Relaxed surfaces of Hf3C (Immm)

Miller indices refer to the conventional cell with roughly a = 3.2 Å, b = 4.5 Å, c = 9.6 Å. A slab's termination, or an adsorbate's site, needn't be the most stable one. Unless it was free, the lattice is the bulk crystal's, which may come from another functional.

A (010) slab (7 C and 21 Hf atoms), relaxed in r2SCAN+rVV10:
28
Lattice="3.3005 0 0 0 9.7768 0 0 0 28.4691" pbc="T T F"
C 1.65 4.888 7.351
Hf 0 0 7.642
Hf 0 3.395 7.614
Hf 0 6.382 7.614
Hf 1.65 1.548 9.679
Hf 1.65 4.888 9.718
Hf 1.65 8.229 9.679
C 0 0 9.786
Hf 0 0 12.002
Hf 0 3.343 11.993
C 1.65 4.888 11.971
Hf 0 6.434 11.993
C 0 0 14.235
Hf 1.65 1.541 14.235
Hf 1.65 4.888 14.235
Hf 1.65 8.236 14.235
Hf 0 0 16.467
Hf 0 3.343 16.476
C 1.65 4.888 16.498
Hf 0 6.434 16.476
C 0 0 18.683
Hf 1.65 1.548 18.79
Hf 1.65 4.888 18.751
Hf 1.65 8.229 18.79
Hf 0 0 20.827
Hf 0 3.395 20.855
Hf 0 6.382 20.855
C 1.65 4.888 21.118

A (103) slab (7 C and 21 Hf atoms), relaxed in r2SCAN+rVV10:
28
Lattice="4.4897 0 0 -2.2448 6.9575 0 0 0 29.0408" pbc="T T F"
C 0 2.228 7.426
Hf 2.245 2.264 7.701
Hf 0 4.403 7.729
Hf 2.245 6.954 7.726
Hf 0 2.2 9.848
Hf 0 6.89 9.85
Hf 2.245 4.611 9.905
C 2.245 6.905 9.938
Hf 2.245 6.763 12.144
Hf 0 4.517 12.214
C 2.245 4.517 12.187
Hf 2.245 2.262 12.28
Hf 0 2.172 14.52
C 2.245 2.172 14.52
Hf 2.245 4.43 14.462
Hf 0 6.872 14.579
Hf 2.245 2.083 16.76
Hf 2.245 6.786 16.827
Hf 0 4.54 16.897
C 0 6.785 16.854
C 0 4.397 19.103
Hf 0 6.692 19.135
Hf 0 2.145 19.193
Hf 2.245 4.413 19.191
Hf 2.245 2.081 21.339
Hf 0 4.348 21.315
Hf 2.245 6.899 21.312
C 0 2.116 21.614

A (105) slab (7 C and 21 Hf atoms), relaxed in r2SCAN+rVV10:
28
Lattice="4.4897 0 0 -2.2448 9.5905 0 0 0 26.0618" pbc="T T F"
Hf 0 1.85 7.564
C 0 3.943 7.902
Hf 2.245 3.916 8.195
Hf 0 5.99 8.727
Hf 2.245 8.349 9.256
C 0 0.977 9.542
Hf 2.245 1.089 9.647
Hf 0 3.232 10.232
Hf 2.245 5.645 10.866
Hf 0 7.842 11.356
C 2.245 7.867 11.422
Hf 0 0.484 11.784
Hf 2.245 2.758 12.507
Hf 0 4.983 13.031
C 2.245 4.983 13.031
Hf 2.245 7.209 13.554
Hf 0 9.482 14.278
C 2.245 2.1 14.64
Hf 0 2.125 14.706
Hf 2.245 4.322 15.196
Hf 0 6.734 15.83
Hf 2.245 8.878 16.414
C 0 8.989 16.52
Hf 2.245 1.618 16.806
Hf 0 3.977 17.335
Hf 2.245 6.05 17.866
C 0 6.024 18.16
Hf 0 8.117 18.498
